Relaxed surfaces of Ta4H3 (I-43d)

Miller indices refer to the conventional cell with roughly a = 6.8 Å. A slab's termination, or an adsorbate's site, needn't be the most stable one. Unless it was free, the lattice is the bulk crystal's, which may come from another functional.

A (100) slab (24 H and 32 Ta atoms), relaxed in r2SCAN+rVV10:
56
Lattice="6.8038 0 0 0 6.8038 0 0 0 28.5075" pbc="T T F"
H 3.36 4.107 7.311
H 6.779 6.209 7.309
Ta 5.13 5.097 7.741
Ta 1.709 5.217 7.756
H 5.116 1.207 8.89
H 1.691 2.323 8.895
Ta 6.765 0.016 9.206
Ta 0.028 3.528 9.182
Ta 3.36 3.541 9.202
Ta 3.472 6.724 9.188
H 0.004 5.165 10.117
Ta 5.089 1.714 10.786
Ta 1.717 1.79 10.784
H 2.54 0.076 10.866
H 4.257 3.426 10.883
Ta 1.725 5.151 10.885
Ta 5.089 5.154 10.885
H 0.002 1.754 11.628
Ta 6.801 3.445 12.545
Ta 0.007 0.063 12.555
Ta 3.392 0.053 12.569
Ta 3.413 3.448 12.58
H 1.701 4.284 12.579
H 5.107 6.025 12.58
H 3.4 1.748 13.408
Ta 5.115 1.743 14.225
Ta 1.687 1.758 14.226
H 5.956 3.451 14.249
H 0.848 0.049 14.259
Ta 1.689 5.145 14.283
Ta 5.117 5.16 14.282
H 3.404 5.149 15.1
Ta 3.391 0.046 15.928
H 5.103 0.883 15.928
H 1.696 2.623 15.927
Ta 3.412 3.454 15.939
Ta 0.003 0.043 15.962
Ta 6.797 3.465 15.952
H 6.801 5.155 16.879
H 2.547 0.024 17.625
Ta 5.078 1.749 17.623
Ta 1.715 1.752 17.623
H 4.264 3.478 17.642
Ta 1.715 5.116 17.722
Ta 5.087 5.192 17.724
H 6.799 1.763 18.39
Ta 3.443 0.139 19.305
Ta 6.776 0.126 19.326
Ta 3.331 3.322 19.319
Ta 0.039 3.418 19.301
H 1.688 4.608 19.618
H 5.113 5.725 19.612
Ta 1.674 1.695 20.766
Ta 5.095 1.815 20.751
H 3.444 0.705 21.196
H 0.024 2.807 21.199

A (211) slab (24 H and 32 Ta atoms), relaxed in r2SCAN+rVV10 with the first 28 atoms held:
56
Lattice="5.8922 0 0 0 9.622 0 0 0 24.6386" pbc="T T F"
Ta 0.994 2.405 10.233
Ta 3.94 2.405 10.233
Ta 0.978 7.226 10.228
Ta 3.924 7.207 10.228
H 0.491 0.601 10.58
H 3.437 4.21 10.58
H 5.401 6.615 11.275
H 2.455 7.818 11.275
Ta 1.96 0 11.633
H 3.437 1.203 11.622
H 0.491 3.608 11.622
Ta 1.96 4.821 11.616
Ta 4.906 4.811 11.633
Ta 4.906 9.612 11.616
Ta 2.942 2.415 13.005
Ta 5.888 2.396 13.005
Ta 0.012 7.216 13.011
Ta 2.958 7.216 13.011
H 2.455 5.412 13.358
H 5.401 9.021 13.358
H 1.473 1.804 14.052
H 4.419 3.007 14.052
Ta 0.978 0 14.411
Ta 3.924 0.01 14.394
Ta 0.978 4.801 14.394
Ta 3.924 4.811 14.411
H 5.401 6.014 14.4
H 2.455 8.419 14.4
H 3.191 1.231 7.219
H 0.245 3.58 7.219
H 4.493 5.215 7.572
H 1.581 5.266 7.564
H 1.547 9.217 7.572
H 4.527 9.167 7.564
Ta 1.743 2.405 7.729
Ta 4.689 2.406 7.729
Ta 1.735 7.231 7.717
Ta 4.681 7.202 7.717
Ta 0.034 0.009 8.817
Ta 0.046 4.815 8.813
Ta 2.98 4.802 8.817
Ta 2.992 9.618 8.813
Ta 1.906 7.208 15.841
Ta 4.853 7.225 15.841
Ta 1.89 2.424 15.866
Ta 4.836 2.387 15.866
Ta 3.157 0.01 16.915
Ta 0.211 4.801 16.915
Ta 3.141 4.831 16.902
Ta 0.195 9.602 16.902
H 3.359 6.832 17.113
H 0.413 7.601 17.113
H 1.684 1.201 17.489
H 4.697 1.225 17.513
H 1.751 3.586 17.513
H 4.63 3.61 17.489

A (110) slab (18 H and 24 Ta atoms), relaxed in r2SCAN+rVV10 with the first 16 atoms held:
42
Lattice="5.8922 0 0 -1.9641 5.5553 0 0 0 28.7316" pbc="T T F"
H -0.491 1.389 11.66
H 2.455 0.347 12.261
Ta 0.978 1.383 12.872
Ta 3.924 1.4 12.862
Ta -0.004 4.161 12.853
Ta 2.942 4.178 12.862
H 1.473 3.125 13.464
H -1.473 4.166 14.065
H 4.419 1.042 14.666
Ta -0.97 2.778 15.268
Ta 1.976 2.778 15.268
Ta 0.978 5.55 15.258
Ta 3.924 5.55 15.278
H 1.473 1.042 15.869
H 1.473 4.166 16.471
H 4.419 3.125 17.072
H 5.338 0.414 7.13
H 4.345 3.176 7.173
Ta 0.957 1.337 8.134
Ta 3.968 1.4 8.143
Ta 0.011 4.128 8.104
Ta 2.946 4.209 8.152
H 2.465 1.424 9.257
H 0.474 3.836 9.878
Ta 0.003 0.008 10.41
Ta 4.904 2.762 10.432
Ta 2.974 0.003 10.455
Ta 1.966 2.781 10.482
H 3.465 3.824 11.076
Ta 0.976 1.404 17.678
Ta 3.921 1.379 17.653
Ta 2.937 4.144 17.695
Ta 0.005 4.162 17.713
H 5.415 0.332 18.251
H 2.477 1.393 18.884
Ta -0.974 2.775 20.003
Ta 1.94 2.811 19.989
Ta 0.936 5.51 20.029
Ta 3.907 5.523 20.022
H 4.471 0.996 20.976
H 0.585 3.766 21.029
H 3.51 3.751 20.979

A (321) slab (36 H and 48 Ta atoms), relaxed in r2SCAN+rVV10 with the first 34 atoms held:
84
Lattice="5.8922 0 0 -1.9641 14.6978 0 0 0 25.8214" pbc="T T F"
H 3.437 0.262 11.087
H 4.419 3.937 11.087
Ta 1.976 5.774 11.087
Ta 4.922 5.774 11.087
Ta 0.978 13.121 11.098
Ta 3.924 13.134 11.083
H 0.491 1.444 11.314
H 1.473 7.48 11.769
Ta -0.004 3.147 12.007
Ta 2.942 3.141 11.989
Ta -0.986 10.509 11.992
Ta 1.96 10.49 11.989
H 1.473 4.331 12.223
H 4.419 6.693 12.678
Ta 0.994 0.525 12.905
Ta 3.94 0.525 12.905
Ta -0.004 7.884 12.901
Ta 2.942 7.872 12.916
H 3.437 9.711 12.905
H -1.473 13.386 12.905
H 0.491 10.892 13.132
H 3.437 2.231 13.587
Ta 3.924 5.241 13.807
Ta 0.978 5.26 13.811
Ta -0.004 12.596 13.825
Ta 2.942 12.59 13.807
H 1.473 13.779 14.042
H 0.491 1.444 14.496
Ta 1.96 2.635 14.72
Ta 4.906 2.622 14.735
H -0.491 4.462 14.724
H 0.491 8.136 14.724
Ta 0.994 9.974 14.724
Ta 3.94 9.974 14.724
H 0.494 14.183 7.194
H 3.407 14.205 7.169
Ta 2.691 1.437 7.716
Ta 5.596 1.463 7.7
H -0.411 3.438 7.93
H 2.555 3.393 7.914
H 1.232 5.194 7.913
H 1.524 11.647 8.019
H 4.205 7.539 8.343
Ta -1.082 13.702 8.433
Ta 1.913 13.633 8.455
Ta -0.209 6.284 8.628
Ta 2.747 6.258 8.617
H 2.562 9.117 8.963
Ta 1.023 3.67 9.219
Ta 3.959 3.681 9.232
Ta 0.012 11.096 9.281
Ta 2.932 11.059 9.3
H -0.484 12.773 9.945
Ta 1.09 8.398 10.119
Ta 3.964 8.415 10.133
Ta 4.886 1.046 10.175
Ta 1.947 1.066 10.186
H -0.429 9.569 10.263
H 2.478 11.935 10.876
H 2.468 5.561 14.994
H 3.473 11.717 15.396
Ta -0.959 7.313 15.607
Ta 1.976 7.329 15.602
Ta 0.908 14.665 15.716
Ta 3.87 14.655 15.685
H 3.443 8.53 15.805
Ta -0.899 12.017 16.458
Ta 1.976 11.99 16.508
Ta -0.059 4.719 16.621
Ta 2.881 4.688 16.647
H -0.614 13.994 16.882
H 4.332 0.063 17.031
Ta 4.114 2.11 17.176
Ta 1.183 2.156 17.189
Ta 0.036 9.488 17.316
Ta 3.026 9.455 17.37
H 0.483 11.476 17.759
H -0.294 3.211 17.987
H 2.73 3.224 18.033
Ta 4.118 6.948 18.073
Ta 1.138 6.977 18.06
H -0.222 5.623 18.42
H 2.642 5.659 18.421
H 1.485 8.886 18.553

A (431) slab (48 H and 64 Ta atoms), relaxed in r2SCAN+rVV10 with the first 42 atoms held:
112
Lattice="5.8922 0 0 1.9641 20.0298 0 0 0 25.4078" pbc="T T F"
Ta 3.924 3.092 10.95
Ta 4.906 13.089 10.944
Ta 0.978 3.078 10.963
Ta 1.96 13.093 10.963
H 1.473 4.911 11.119
H 3.437 17.43 11.119
H 3.437 14.252 11.286
H 4.419 6.067 11.453
H 2.455 8.57 11.453
Ta 1.96 0.377 11.612
Ta 4.906 0.396 11.617
Ta 2.958 10.4 11.62
Ta 5.904 10.4 11.62
H 6.383 16.563 11.953
Ta 0.978 7.696 12.279
Ta 3.924 7.701 12.298
Ta 1.96 17.73 12.284
Ta 4.906 17.716 12.298
H 5.401 12.037 12.454
H 5.401 19.548 12.454
H 5.401 8.859 12.621
H 0.491 0.674 12.787
H 4.419 3.178 12.787
Ta 5.888 15.015 12.946
Ta 1.976 5.007 12.954
Ta 4.922 5.007 12.954
Ta 2.942 15.033 12.951
H 2.455 11.17 13.288
Ta 2.942 2.303 13.613
Ta 5.888 2.308 13.632
Ta 3.924 12.337 13.619
Ta 6.87 12.323 13.632
H 1.473 6.644 13.788
H 1.473 14.156 13.788
H 1.473 3.467 13.955
H 4.419 15.311 14.122
H 2.455 17.815 14.122
Ta 1.96 9.622 14.28
Ta 4.906 9.641 14.286
Ta 2.958 19.645 14.288
Ta 5.904 19.645 14.288
H 4.419 5.778 14.622
H 3.186 15.329 7.078
H 0.503 4.509 7.184
H 3.419 4.534 7.157
H 4.302 12.703 7.631
H 6.149 17.717 7.715
H 1.529 1.898 7.777
Ta 0.751 6.41 7.868
Ta 3.66 6.429 7.866
Ta 1.743 16.418 7.862
Ta 4.687 16.402 7.863
H 6.545 8.35 8.219
H 5.347 10.178 8.21
H 3.546 8.383 8.256
Ta 1.919 3.836 8.385
Ta 4.817 3.901 8.367
Ta 2.882 13.847 8.412
Ta 5.854 13.854 8.355
H 4.52 19.317 8.465
Ta 2.938 1.183 8.988
Ta 5.906 1.218 8.98
Ta 3.961 11.24 9.025
Ta 6.848 11.204 9.03
Ta 4.995 8.527 9.548
Ta 3.049 18.468 9.538
Ta 2.032 8.477 9.579
Ta 5.921 18.49 9.56
H 5.408 2.832 9.783
H 7.42 19.622 9.791
H 2.465 11.474 10.125
H 6.356 13.981 10.141
Ta 2.926 5.78 10.287
Ta 5.879 5.805 10.294
Ta 3.907 15.783 10.286
Ta 6.858 15.804 10.29
H 2.477 1.917 10.635
Ta 2.973 6.937 14.923
Ta 3.932 16.947 14.925
Ta 6.888 16.922 14.924
Ta 5.925 6.952 14.954
H 3.477 1.292 15.115
H 3.456 8.767 15.11
H 5.404 18.116 15.242
H 6.399 9.928 15.447
Ta 0.935 4.215 15.711
Ta 3.887 4.209 15.683
Ta 1.861 14.244 15.703
Ta 4.796 14.217 15.703
Ta 1.981 1.465 16.244
Ta 4.995 1.503 16.201
Ta 2.953 11.51 16.21
Ta 5.853 11.557 16.186
H 5.299 3.427 16.805
Ta 1.995 18.932 16.826
Ta 0.992 8.838 16.907
Ta 3.959 8.859 16.896
H 1.517 12.643 16.92
Ta 4.986 18.892 16.885
H 2.393 4.277 17.04
H 4.471 12.671 16.973
Ta 2.185 6.279 17.332
Ta 3.068 16.35 17.336
Ta 6.043 16.317 17.345
H 0.486 0.838 17.443
Ta 5.155 6.35 17.389
H 2.53 10.045 17.624
H 1.708 14.97 17.595
H 4.562 15.015 17.592
H 3.439 18.204 18.001
H 0.838 7.344 18.311
H 3.666 7.332 18.268

A (431) slab (48 H and 64 Ta atoms), relaxed in r2SCAN+rVV10 with the first 49 atoms held:
112
Lattice="5.8922 0 0 1.9641 20.0298 0 0 0 26.5835" pbc="T T F"
H 5.401 18.104 11.128
H 6.383 9.919 11.294
H 4.419 12.422 11.294
Ta 0.978 4.248 11.458
Ta 3.924 4.229 11.453
Ta 1.976 14.252 11.461
Ta 4.922 14.252 11.461
H 0.491 0.385 11.795
Ta 4.906 1.538 12.139
Ta 1.96 1.552 12.126
Ta 2.942 11.548 12.12
Ta 5.888 11.553 12.139
H 5.401 3.37 12.295
H 7.365 15.889 12.295
H 1.473 12.711 12.462
H 2.455 4.526 12.629
H 6.383 7.03 12.629
Ta 0.994 8.859 12.795
Ta 3.94 8.859 12.795
Ta 1.96 18.866 12.787
Ta 4.906 18.885 12.793
H 4.419 15.022 13.129
Ta 1.96 6.16 13.473
Ta 4.906 6.155 13.454
Ta 2.942 16.175 13.473
Ta 5.888 16.189 13.46
H 3.437 10.496 13.629
H 3.437 18.008 13.629
H 3.437 7.319 13.796
H 2.455 1.637 13.963
H 6.383 19.163 13.963
Ta 2.958 3.467 14.13
Ta 5.904 3.467 14.13
Ta 3.924 13.474 14.122
Ta 6.87 13.492 14.127
H 6.383 9.63 14.463
Ta 0.978 0.763 14.789
Ta 3.924 0.767 14.808
Ta 1.96 10.796 14.794
Ta 4.906 10.782 14.808
H 5.401 5.104 14.964
H 5.401 12.615 14.964
H 5.401 1.926 15.131
H 2.455 13.77 15.297
H 6.383 16.274 15.297
Ta 2.942 8.1 15.461
Ta 5.888 8.081 15.456
Ta 3.94 18.104 15.464
Ta 6.886 18.104 15.464
H 5.126 19.104 6.918
H 6.26 16.499 7.492
H 0.208 1.456 7.573
Ta 1.721 0.158 7.71
Ta 4.654 0.152 7.708
H 1.419 13.842 8.136
Ta 1.912 17.648 8.219
H 1.557 3.101 8.335
H 4.482 3.071 8.342
Ta 4.853 17.656 8.285
H 2.36 11.173 8.824
Ta 2.917 14.962 8.906
Ta 5.926 15.009 8.896
Ta 4.689 4.925 9.044
Ta 1.747 4.941 9.059
Ta 2.962 2.279 9.404
Ta 5.925 2.292 9.403
H 1.57 6.903 9.445
H 4.584 6.874 9.406
H 3.367 8.648 9.399
Ta 3.936 12.312 9.512
Ta 6.857 12.383 9.555
H 4.428 15.356 9.956
H 2.416 17.797 10
Ta 2.913 19.63 10.139
Ta 5.858 19.623 10.134
Ta 1.989 9.726 10.194
Ta 4.868 9.679 10.207
Ta 3.031 6.987 10.738
Ta 5.956 6.943 10.769
Ta 6.849 16.908 10.8
H 3.431 1.274 10.942
Ta 3.909 16.931 10.854
H 2.526 4.182 15.834
Ta 1.035 5.389 16.094
Ta 3.98 5.425 16.139
Ta 4.916 15.311 16.067
Ta 2.012 15.391 16.054
H 1.493 7.231 16.288
H 4.44 8.407 16.624
Ta 2.89 12.636 16.757
Ta 5.868 12.644 16.755
H 3.539 16.478 16.766
Ta 1.937 2.673 16.88
Ta 4.899 2.698 16.869
Ta 0.244 0.034 17.209
Ta 3.174 0.064 17.199
Ta 1.001 10.006 17.386
Ta 3.903 10.04 17.368
H 4.45 13.862 17.431
H 3.755 18.733 17.394
H 6.646 18.739 17.39
H 3.409 1.91 17.961
Ta 2.013 7.339 18.068
Ta 4.938 7.323 18.083
H 5.475 11.168 18.115
H 0.449 2.789 18.221
H 2.542 11.2 18.16
Ta 6.151 4.767 18.508
Ta 3.224 4.831 18.574
H 6.48 8.529 18.797
H 1.734 5.824 19.442
H 4.799 5.83 19.485

A (321) slab (36 H and 48 Ta atoms), relaxed in r2SCAN+rVV10 with the first 35 atoms held:
84
Lattice="5.8922 0 0 -1.9641 14.6978 0 0 0 26.0376" pbc="T T F"
H 3.437 0.262 11.087
H 4.419 3.937 11.087
Ta 1.976 5.774 11.087
Ta 4.922 5.774 11.087
Ta 0.978 13.121 11.098
Ta 3.924 13.134 11.083
H 0.491 1.444 11.314
H 1.473 7.48 11.769
Ta -0.004 3.147 12.007
Ta 2.942 3.141 11.989
Ta -0.986 10.509 11.992
Ta 1.96 10.49 11.989
H 1.473 4.331 12.223
H 4.419 6.693 12.678
Ta 0.994 0.525 12.905
Ta 3.94 0.525 12.905
Ta -0.004 7.884 12.901
Ta 2.942 7.872 12.916
H 3.437 9.711 12.905
H -1.473 13.386 12.905
H 0.491 10.892 13.132
H 3.437 2.231 13.587
Ta 3.924 5.241 13.807
Ta 0.978 5.26 13.811
Ta -0.004 12.596 13.825
Ta 2.942 12.59 13.807
H 1.473 13.779 14.042
H 0.491 1.444 14.496
Ta 1.96 2.635 14.72
Ta 4.906 2.622 14.735
H -0.491 4.462 14.724
H 0.491 8.136 14.724
Ta 0.994 9.974 14.724
Ta 3.94 9.974 14.724
H 2.455 5.643 14.951
H 0.517 14.186 7.189
H 3.445 14.207 7.168
Ta 2.701 1.434 7.713
Ta 5.626 1.458 7.706
H -0.409 3.43 7.932
H 2.567 3.391 7.91
H 1.23 5.19 7.909
H 4.2 7.536 8.344
Ta -1.032 13.697 8.43
Ta 1.952 13.645 8.453
Ta -0.209 6.282 8.628
Ta 2.745 6.25 8.614
H 2.543 9.11 8.967
Ta 1.029 3.67 9.219
Ta 3.963 3.676 9.232
Ta 0.006 11.101 9.306
Ta 2.912 11.054 9.303
H -0.478 12.779 9.954
Ta 1.07 8.394 10.124
Ta 3.947 8.397 10.134
Ta 4.891 1.044 10.176
Ta 1.95 1.065 10.185
H -0.454 9.552 10.252
H 2.48 11.932 10.876
H 3.445 11.703 15.401
Ta -0.949 7.312 15.623
Ta 1.978 7.351 15.604
Ta 0.9 14.671 15.714
Ta 3.866 14.654 15.681
H 3.461 8.532 15.812
Ta -0.924 12.024 16.457
Ta 1.954 12.002 16.524
Ta -0.05 4.726 16.621
Ta 2.884 4.695 16.609
H -0.621 13.993 16.88
H 4.327 0.055 17.023
Ta 4.112 2.111 17.173
Ta 1.187 2.162 17.191
Ta 0.067 9.495 17.343
Ta 3.014 9.466 17.37
H 0.448 11.503 17.772
H -0.295 3.212 17.984
H 2.737 3.243 18.004
Ta 1.19 6.956 18.06
Ta 4.153 6.956 18.1
H -0.208 5.631 18.43
H 2.716 5.636 18.385
H 1.495 8.899 18.565
H 4.469 8.908 18.589
